Relaxed structures from a DFT study of an O vacancy near the interface of SiO2 on Si(001) (model 2)

They can include metastable forms and reference structures, such as a clean host or a free molecule. Learned potentials proposed many of the starting structures, and made any amorphous part.

A periodic cell (H12O167Si334), relaxed in HSE06:
513
Lattice="12.1738 12.1738 0 -12.1738 12.1738 0 0.0833 -0.0539 29.9199" pbc="T T T"
H -0.059 8.149 0.064
H -0.084 20.326 0.072
Si -3.117 6.935 0.206
Si -3.133 19.112 0.234
Si -5.133 10.743 0.552
Si 7.029 10.734 0.551
Si 4.1 5.253 0.68
O -4.327 7.918 0.677
O 7.827 7.914 0.705
Si 4.129 17.42 0.658
Si -11.245 12.573 0.839
Si 0.932 12.581 0.846
O -3.566 5.562 0.931
O -3.577 17.732 0.948
Si -2.121 3.003 1.112
O 3.891 6.8 1.092
Si -1.023 7.743 1.099
Si -2.112 15.184 1.115
O 3.898 18.964 1.074
Si -1.036 19.917 1.115
Si 0.013 4.095 1.224
O -10.132 11.422 1.167
O 2.043 11.427 1.173
H -8.646 13.392 1.157
H 3.522 13.399 1.163
Si -7.26 13.922 1.24
Si 4.911 13.923 1.236
Si 0.023 16.272 1.239
Si -1.261 11.638 1.286
Si 10.909 11.633 1.292
Si -4.854 8.835 1.949
O 2.983 9.098 1.91
O 2.986 21.265 1.898
Si 7.305 8.84 1.969
Si -3.439 4.591 2.245
Si -6.02 12.218 2.227
Si 6.151 12.218 2.224
Si 1.125 2.335 2.304
Si 1.129 14.51 2.317
Si -3.44 16.76 2.257
Si 3.541 7.652 2.438
Si -7.437 15.928 2.375
Si 4.747 15.93 2.368
Si 3.547 19.818 2.42
Si -0.129 6.063 2.476
Si -1.181 9.643 2.478
Si -9.66 10.553 2.467
Si 2.512 10.561 2.475
Si -2.251 13.321 2.501
Si 9.919 13.318 2.503
Si -0.13 18.239 2.486
Si -1.185 21.817 2.491
Si -6.584 8.002 3.516
Si 5.582 8.005 3.533
Si -5.441 16.441 3.549
Si 6.739 16.443 3.545
Si -3.143 9.184 3.63
Si 9.024 9.186 3.641
Si -7.819 11.49 3.622
Si 4.355 11.494 3.627
Si 2.953 3 3.682
Si 1.787 6.673 3.714
Si -4.244 12.833 3.651
Si 7.926 12.83 3.65
Si 2.963 15.181 3.682
Si 1.795 18.848 3.71
Si -1.905 5.457 3.834
Si 0.631 10.217 3.842
Si -1.906 17.631 3.842
Si 0.636 22.388 3.841
Si -0.528 1.812 3.886
Si -0.529 13.987 3.892
Si -6.047 6.123 4.902
Si 6.125 6.121 4.908
Si -7.236 9.712 5.025
Si 4.933 9.716 5.035
Si -3.685 10.99 5.027
Si 8.485 10.992 5.033
Si -8.499 13.334 4.978
Si 3.677 13.339 4.98
Si -4.872 14.649 5.003
Si 7.303 14.647 5
Si 2.385 4.831 5.054
Si -2.541 7.349 5.054
Si 0.042 12.102 5.138
Si 2.388 17.009 5.055
Si -2.543 19.523 5.06
Si 0.046 24.276 5.135
Si -1.208 3.653 5.167
Si 1.215 8.424 5.18
Si -1.209 15.827 5.174
Si 1.222 20.596 5.179
Si 4.283 5.472 6.312
Si 4.287 17.651 6.312
Si -4.325 6.701 6.411
Si -0.681 7.885 6.442
Si -9.071 9.091 6.41
Si 3.095 9.09 6.413
Si -5.473 10.358 6.413
Si 6.699 10.357 6.42
Si -1.844 11.537 6.413
Si 10.333 11.536 6.41
Si -10.283 12.734 6.421
Si 1.891 12.736 6.42
Si -6.694 14 6.357
Si 5.483 13.999 6.359
Si -3.07 15.206 6.438
Si 9.106 15.203 6.433
Si -4.326 18.872 6.417
Si -0.678 20.058 6.439
Si 0.612 4.267 6.491
Si 0.614 16.444 6.492
Si 3.672 7.263 7.746
Si -6.086 12.183 7.744
Si 6.088 12.181 7.749
Si -7.301 15.829 7.721
Si 4.875 15.831 7.718
Si 3.676 19.443 7.75
Si 1.246 2.394 7.774
Si -3.68 4.87 7.767
Si -0.038 6.085 7.821
Si -4.903 8.528 7.774
Si 7.27 8.525 7.778
Si -1.245 9.726 7.789
Si -9.695 10.918 7.777
Si 2.473 10.918 7.778
Si -2.445 13.364 7.77
Si 9.734 13.362 7.765
Si 1.244 14.569 7.772
Si -3.683 17.044 7.777
Si -0.039 18.261 7.822
Si -1.241 21.898 7.786
Si -0.594 1.774 9.118
Si 3.06 3.035 9.121
Si 1.826 6.71 9.122
Si -6.717 7.918 9.138
Si 5.453 7.906 9.135
Si -3.077 9.119 9.131
Si 9.102 9.113 9.129
Si 0.612 10.331 9.119
Si -7.89 11.572 9.124
Si 4.282 11.561 9.126
Si -4.264 12.757 9.117
Si 7.917 12.752 9.114
Si -0.597 13.95 9.12
Si 3.06 15.208 9.115
Si -5.498 16.419 9.133
Si 6.68 16.421 9.126
Si 1.825 18.89 9.121
Si 0.617 22.504 9.114
Si -1.862 5.458 9.155
Si -1.862 17.634 9.161
Si 2.43 17.047 10.449
Si -1.236 3.596 10.459
Si 2.434 4.871 10.459
Si -6.082 6.097 10.475
Si 6.086 6.093 10.483
Si -2.454 7.315 10.488
Si 1.219 8.53 10.504
Si 4.853 9.74 10.493
Si -7.315 9.759 10.494
Si -3.664 10.945 10.496
Si 8.52 10.938 10.492
Si 0.007 12.132 10.511
Si -8.516 13.375 10.498
Si 3.657 13.371 10.488
Si -4.902 14.559 10.473
Si 7.282 14.559 10.46
Si -1.239 15.77 10.464
Si -2.456 19.488 10.498
Si 1.218 20.709 10.508
Si 0.015 24.303 10.509
Si 0.591 4.248 11.784
Si 4.261 5.478 11.825
Si -4.269 6.731 11.847
Si -0.634 7.935 11.848
Si 6.683 10.351 11.831
Si -3.068 15.13 11.81
Si 9.111 15.131 11.804
Si 0.593 16.424 11.782
Si 4.259 17.658 11.805
Si -9.142 9.192 11.868
Si 3.03 9.168 11.876
Si -5.498 10.378 11.851
Si -1.826 11.501 11.87
Si 10.36 11.496 11.867
Si -10.326 12.738 11.877
Si 1.849 12.733 11.869
Si -6.706 13.965 11.879
Si 5.478 13.956 11.855
Si -4.275 18.897 11.856
Si -0.636 20.117 11.857
Si 1.235 2.441 13.134
Si -3.674 4.823 13.078
Si -0.059 6.067 13.125
Si 1.238 14.611 13.124
Si 4.89 15.828 13.147
Si -3.689 16.987 13.09
Si -0.059 18.244 13.123
Si 3.677 19.511 13.131
Si 3.667 7.317 13.163
Si -4.833 8.604 13.208
Si 7.337 8.593 13.219
Si 6.017 12.107 13.242
Si -2.485 13.306 13.209
Si 9.705 13.304 13.195
Si -7.292 15.831 13.187
Si -1.199 9.718 13.312
Si 2.417 10.935 13.341
Si -6.167 12.132 13.283
Si -1.199 21.898 13.332
Si -9.761 10.945 13.356
Si -0.589 1.797 14.44
Si 1.778 6.711 14.404
Si -0.588 13.961 14.428
Si -1.913 17.592 14.449
Si 1.791 18.92 14.369
Si 3.054 3.043 14.507
Si -1.906 5.425 14.456
Si -6.666 7.963 14.496
Si 5.506 7.953 14.516
Si 3.078 15.203 14.473
Si -5.447 16.431 14.533
Si 6.725 16.443 14.489
Si -4.326 12.701 14.608
Si 7.86 12.662 14.558
Si -3.045 9.169 14.683
Si 9.123 9.162 14.699
Si 4.256 11.484 14.736
Si 0.589 10.34 14.76
Si -7.943 11.509 14.774
Si 0.589 22.532 14.787
Si 2.493 4.952 15.74
Si 2.545 17.151 15.652
Si -1.219 3.596 15.768
Si -5.827 6.201 15.785
Si -2.786 7.117 15.846
Si 7.364 14.592 15.768
Si -1.217 15.76 15.752
Si -5.832 18.368 15.813
Si 3.653 13.443 15.933
Si -4.817 14.614 15.882
Si -2.784 19.277 15.851
Si -0.047 0.173 16.031
Si 1.14 8.341 15.973
Si -0.029 12.321 15.997
Si -8.57 13.474 15.985
Si 1.153 20.521 15.978
Si -7.316 9.567 16.109
Si 4.851 9.564 16.117
Si -3.679 10.986 16.138
Si 8.478 10.985 16.147
O -4.316 6.654 16.403
O -4.314 18.819 16.421
Si 0.615 16.634 16.898
Si 0.551 4.458 17.028
Si 4.203 6.018 17.029
Si 4.221 18.203 16.988
Si -0.719 7.296 17.123
Si 5.556 14.148 17.145
Si 9.282 14.787 17.102
Si -0.698 19.432 17.108
Si -2.071 12.46 17.225
Si 10.07 12.471 17.24
Si -6.675 14.157 17.219
Si -2.838 14.779 17.172
Si 3.198 8.21 17.278
Si 1.788 13.085 17.324
Si 3.219 20.384 17.278
Si -10.454 13.185 17.402
Si -5.408 9.955 17.515
Si 6.742 9.976 17.542
O -0.054 17.996 17.539
O -0.113 5.856 17.596
O 5.301 15.512 17.985
O -6.985 15.476 18.113
H 2.158 11.954 18.211
O 6.037 13.047 18.229
H -10.062 12.042 18.261
O -6.228 13.007 18.266
O -3.232 3.44 18.501
O -0.863 8.086 18.526
Si 1.466 15.18 18.478
O -0.857 20.152 18.543
O -3.041 15.547 18.633
Si 4.275 16.568 18.646
Si 1.334 3.064 18.723
Si 4.2 4.42 18.737
O 2.987 8.5 18.885
O 3.041 20.654 18.894
Si -6.123 11.585 19.006
Si 6.051 11.646 19.016
O 2.899 15.781 18.994
O 9.98 10.142 19.06
O -2.233 10.204 19.143
O 2.798 3.709 19.152
Si -4.898 8.407 19.345
Si 7.275 8.429 19.365
Si 10.535 11.628 19.372
Si -1.656 11.694 19.388
O -5.887 7.107 19.466
O 6.255 7.157 19.505
O -3.336 7.908 19.474
O -3.349 20.065 19.475
Si -1.913 20.812 19.538
Si -1.92 8.69 19.558
O -7.57 11.239 19.644
O 4.57 11.417 19.638
O 0.482 15.148 19.763
O -0.063 23.803 19.804
O -0.09 11.736 19.851
O 4.924 17.07 20.037
Si -3.147 3.235 20.106
O 4.878 4.965 20.099
O -5.057 11.71 20.222
O 7.118 11.757 20.234
Si -3.26 15.402 20.235
O -1.586 2.949 20.413
Si 2.942 8.338 20.495
H -5.186 9.221 20.547
O 8.117 14.149 20.51
O -4.264 14.173 20.512
Si 2.981 20.431 20.497
H 7.031 9.258 20.567
O -2.497 12.277 20.644
Si 5.436 18.486 20.612
Si 5.387 6.388 20.656
O -9.773 12.093 20.739
O 9.723 12.135 20.681
Si -0.003 2.897 20.756
O 2.352 12.235 20.793
O -1.843 15.092 20.939
O 1.474 20.022 20.915
O -3.733 4.461 20.996
O 4.081 7.291 21.003
O 1.453 7.922 20.963
O -1.164 8.749 20.974
Si -8.462 11.173 20.98
Si 3.669 11.295 20.966
Si 8.218 12.628 21.024
Si -4.028 12.658 21.013
O -3.918 16.692 20.967
O 4.117 19.367 20.979
O -1.151 20.886 20.95
Si -11.352 12.142 21.074
O -8.893 9.648 21.246
O 3.241 9.762 21.171
Si 0.775 12.156 21.167
Si -0.259 14.978 21.177
O 0.382 1.473 21.427
Si 0.032 7.974 21.736
Si 0.062 20.123 21.704
O -0.507 6.465 21.831
O 0.207 13.545 21.755
O 0.233 3.981 21.934
O -5.768 5.922 21.858
O -5.844 18.193 21.929
O -0.48 18.616 21.863
O -7.599 11.652 22.247
O 4.55 11.701 22.245
O 0.664 11.044 22.304
O 0.133 16.089 22.26
Si 7.448 16.911 22.265
Si -4.815 16.986 22.298
O 0.604 23.378 22.345
H -4.222 12.514 22.457
H 7.995 12.514 22.465
O 6.686 15.538 22.697
O -5.57 15.619 22.747
Si -0.132 5.268 22.827
Si -0.162 17.498 22.966
O 0.221 20.918 23.109
O 0.145 8.695 23.189
Si 0.075 22.471 23.549
O -3.882 5.189 23.577
Si 0.072 10.268 23.57
O -3.903 17.417 23.57
O 1.158 5.722 23.667
O -7.164 13.732 23.687
O 5.007 13.749 23.71
O 1.156 17.976 23.742
O 10.714 10.73 23.82
O -1.441 10.795 23.806
Si -7.541 12.172 23.767
Si 4.624 12.19 23.773
O -1.309 5.115 23.906
Si 6.156 14.812 24.048
O -1.347 17.476 24.045
Si -6.061 14.829 24.072
O -8.984 11.937 24.453
O 3.182 11.958 24.463
Si -2.699 4.739 24.596
O -6.429 11.409 24.637
O 5.74 11.401 24.616
Si -2.748 16.985 24.627
O -2.617 3.133 24.771
O -3.944 10.644 24.78
O 8.214 10.592 24.797
O 7.334 14.02 24.839
O -4.848 14.067 24.841
O -2.631 15.375 24.76
O 0.99 10.552 24.876
O 5.594 18.553 24.918
O 0.992 22.722 24.863
O 3.21 5.253 25.032
O 5.604 6.337 24.961
O -5.824 8.888 24.956
O 6.301 8.871 24.956
Si -2.435 11.126 25.035
O -6.748 15.905 25.046
O 5.514 15.944 24.988
O 3.243 17.382 25.018
Si 9.727 11.063 25.053
Si 1.619 5.396 25.166
O -2.522 12.738 25.236
Si 1.664 17.575 25.205
O 9.647 12.675 25.262
Si -5.421 10.396 25.36
Si 6.724 10.376 25.356
Si 4.718 5.092 25.494
Si -9.764 11.003 25.506
Si 2.408 11.016 25.512
Si -3.349 14.113 25.46
Si 8.827 14.056 25.471
Si 4.764 17.275 25.457
O 0.964 3.972 25.615
O 0.987 16.151 25.625
Si -6.111 7.599 25.864
Si 6.029 7.591 25.883
O -8.859 9.72 25.898
O 3.316 9.734 25.892
O -2.908 5.458 26.043
O -2.99 17.662 26.08
O 1.209 6.622 26.151
O -1.851 10.217 26.234
O 1.297 18.784 26.221
O -1.86 22.328 26.25
O -9.262 14.633 26.533
O 2.916 14.631 26.585
O -4.775 7.207 26.681
O 7.353 7.251 26.74
O 0.456 1.557 26.842
Si 1.381 2.909 26.77
Si 1.383 15.09 26.79
O -7.294 7.911 26.918
O 4.826 7.892 26.915
O -10.013 11.77 26.903
O 2.161 11.774 26.912
O 0.458 13.738 26.851
O -5.483 10.542 26.989
O 6.649 10.53 26.985
O -3.411 14.404 27.044
O 4.722 5.134 27.109
O 8.751 14.365 27.05
O 4.787 17.31 27.072
Si -3.861 6.003 27.244
H -8.553 14.795 27.16
H 3.627 14.833 27.197
Si -8.422 8.995 27.285
Si 3.717 8.99 27.28
Si -3.918 18.207 27.288
O -0.172 8.508 27.491
O -0.128 20.677 27.519
Si 1.063 7.423 27.553
Si -1.042 9.889 27.579
Si 1.115 19.603 27.605
Si -1.03 22.04 27.592
Si -11.267 12.404 27.689
Si 0.911 12.412 27.7
O 7.342 16.965 27.735
O -4.885 16.988 27.762
O 2.403 8.279 27.889
O -0.151 11.21 27.873
O 2.455 20.459 27.933
O -0.158 23.379 27.856
O -6.747 15.079 28.097
O 5.457 15.076 28.083
Si 5.805 16.666 28.129
O 1.175 3.687 28.154
O 1.148 15.88 28.163
Si -6.416 16.671 28.154
O -7.729 10.039 28.324
O 4.414 10.02 28.332
O 5.482 12.446 28.29
O -6.664 12.457 28.285
Si 5.82 10.848 28.368
Si -6.322 10.861 28.366
O -3.027 6.579 28.515
O -2.881 12.34 28.53
O 9.297 12.311 28.534
O -3.056 18.766 28.545
Si -3.302 13.902 28.559
Si 8.868 13.869 28.565
O 0.899 6.271 28.697
O -2.164 9.802 28.767
O 0.937 18.462 28.757
O -2.146 21.953 28.788
Si -6.314 13.838 29.058
Si 5.855 13.828 29.052
O -10.911 12.905 29.19
O 1.269 12.917 29.198
Si 1.298 4.796 29.297
O 7.446 13.947 29.321
O -4.723 13.989 29.313
Si 1.318 16.969 29.32
O -2.321 2.639 29.427
O -2.312 14.834 29.427
Si -2.772 11.099 29.603
Si 9.402 11.076 29.612
O -6.707 17.292 29.606
O 5.495 17.294 29.578
O 2.853 4.758 29.791
O 2.885 16.901 29.775
